Relaxed point defects in Ti5N4 (R-3m)

Each is one defect in a periodic cell, named by the atoms that it adds and removes. Nearby atoms may have rearranged, and its site needn't be the most stable one. Unless it was free, the lattice is the bulk crystal's, which may come from another functional.

One N vacancy (N71Ti90, net moment 5.7 μB), relaxed in r2SCAN:
161
Lattice="-4.4946 7.7848 0 8.9892 0 0 13.4837 -9.5148 -24.204" pbc="T T T"
N 14.982 -8.327 -23.004
N 17.978 -8.327 -23.006
N 20.975 -8.327 -23.004
N 13.484 -5.731 -23.004
N 16.48 -5.731 -23.005
N 19.477 -5.731 -23.005
N 11.985 -3.136 -23.004
N 14.982 -3.136 -23.004
N 17.978 -3.136 -23.005
Ti 13.484 -7.487 -21.75
Ti 16.48 -7.485 -21.752
Ti 19.477 -7.485 -21.752
Ti 11.985 -4.891 -21.751
Ti 14.983 -4.891 -21.751
Ti 17.978 -4.891 -21.75
Ti 13.484 -2.296 -21.751
Ti 10.488 -2.296 -21.749
Ti 16.48 -2.296 -21.749
N 11.986 -6.644 -20.532
N 14.981 -6.644 -20.532
N 17.978 -6.645 -20.529
N 10.487 -4.049 -20.532
N 13.484 -4.047 -20.532
N 16.481 -4.049 -20.532
N 8.989 -1.455 -20.526
N 11.985 -1.453 -20.533
N 14.982 -1.453 -20.533
Ti 10.488 -5.804 -19.409
Ti 13.484 -5.802 -19.407
Ti 16.48 -5.804 -19.409
Ti 8.989 -3.212 -19.406
Ti 11.986 -3.207 -19.405
Ti 14.981 -3.207 -19.405
Ti 7.492 -0.613 -19.404
Ti 10.486 -0.613 -19.404
Ti 13.484 -0.614 -19.411
Ti 10.481 -4.577 -16.913
Ti 13.484 -4.578 -16.899
Ti 16.486 -4.577 -16.913
Ti 8.989 -1.981 -16.858
Ti 11.987 -1.982 -16.915
Ti 14.98 -1.982 -16.915
Ti 7.488 0.615 -16.917
Ti 10.49 0.615 -16.917
Ti 13.484 0.616 -16.881
N 8.989 -3.732 -15.759
N 11.982 -3.734 -15.772
N 14.985 -3.734 -15.772
N 7.49 -1.142 -15.767
N 10.488 -1.142 -15.767
N 13.484 -1.138 -15.781
N 8.989 1.45 -15.775
N 5.989 1.452 -15.779
N 11.989 1.452 -15.779
Ti 7.444 -2.924 -14.582
Ti 10.534 -2.924 -14.582
Ti 6.004 -0.307 -14.553
Ti 11.975 -0.307 -14.553
Ti 8.989 -0.233 -14.59
Ti 8.989 -5.476 -14.549
Ti 11.975 -5.497 -14.544
Ti 14.993 -5.497 -14.544
Ti 13.484 -2.883 -14.546
N 13.484 -4.652 -13.297
N 7.497 -4.642 -13.303
N 10.482 -4.642 -13.303
N 6.005 -2.058 -13.304
N 11.973 -2.058 -13.304
N 4.495 0.537 -13.3
N 7.497 0.529 -13.306
N 10.482 0.529 -13.306
Ti 11.972 -3.812 -12.103
Ti 14.995 -3.812 -12.103
Ti 7.443 -1.195 -12.058
Ti 10.535 -1.195 -12.058
Ti 13.484 -1.235 -12.106
Ti 6.005 1.377 -12.11
Ti 8.989 1.35 -12.103
Ti 11.973 1.377 -12.11
Ti 8.989 -3.883 -12.048
N 7.495 -2.971 -10.884
N 10.484 -2.971 -10.884
N 13.484 -2.971 -10.885
N 5.992 -0.377 -10.879
N 8.989 -0.385 -10.891
N 11.986 -0.377 -10.879
N 4.495 2.211 -10.875
N 7.491 2.218 -10.885
N 10.488 2.218 -10.885
Ti 5.997 -2.139 -9.625
Ti 8.989 -2.134 -9.631
Ti 11.981 -2.139 -9.625
Ti 4.495 0.461 -9.638
Ti 7.495 0.457 -9.628
Ti 10.483 0.457 -9.628
Ti 2.994 3.06 -9.622
Ti 5.995 3.06 -9.622
Ti 8.989 3.056 -9.632
N 4.495 -1.288 -8.416
N 7.49 -1.287 -8.409
N 10.488 -1.287 -8.409
N 2.997 1.308 -8.416
N 5.992 1.308 -8.416
N 8.989 1.312 -8.409
N 1.495 3.9 -8.409
N 4.495 3.903 -8.409
N 7.494 3.9 -8.409
Ti 2.999 -0.435 -7.271
Ti 5.991 -0.435 -7.271
Ti 8.989 -0.437 -7.279
Ti 1.5 2.155 -7.277
Ti 4.495 2.154 -7.27
Ti 7.489 2.155 -7.277
Ti 0 4.754 -7.277
Ti 2.996 4.754 -7.277
Ti 5.993 4.754 -7.277
Ti 4.495 -0.434 -4.825
Ti 7.492 -0.434 -4.827
Ti 10.487 -0.434 -4.827
Ti 2.997 2.161 -4.826
Ti 5.993 2.161 -4.826
Ti 8.989 2.161 -4.825
Ti 1.498 4.756 -4.826
Ti 4.495 4.755 -4.824
Ti 7.491 4.756 -4.826
N 2.996 0.415 -3.693
N 5.993 0.415 -3.693
N 8.989 0.414 -3.693
N 1.498 3.01 -3.693
N 4.495 3.009 -3.693
N 7.491 3.01 -3.693
N 0 5.605 -3.694
N 2.997 5.604 -3.693
N 5.993 5.604 -3.693
Ti 1.498 1.262 -2.474
Ti 4.495 1.263 -2.474
Ti 7.491 1.262 -2.474
Ti 0 3.858 -2.472
Ti 2.996 3.856 -2.472
Ti 5.993 3.856 -2.472
Ti -1.499 6.451 -2.475
Ti 1.499 6.451 -2.475
Ti 4.495 6.452 -2.474
N 0 2.101 -1.222
N 2.996 2.101 -1.222
N 5.993 2.101 -1.222
N -1.498 4.697 -1.222
N 1.498 4.697 -1.222
N 4.495 4.697 -1.222
N -2.997 7.292 -1.222
N 0 7.292 -1.223
N 2.997 7.292 -1.222
Ti 0 0.356 -0.008
Ti 2.995 0.356 -0.009
Ti 5.994 0.356 -0.009
Ti -1.497 2.951 -0.01
Ti 1.497 2.951 -0.01
Ti 4.495 2.951 -0.009
Ti -2.996 5.544 -0.01
Ti 0 5.546 -0.009
Ti 2.996 5.544 -0.01
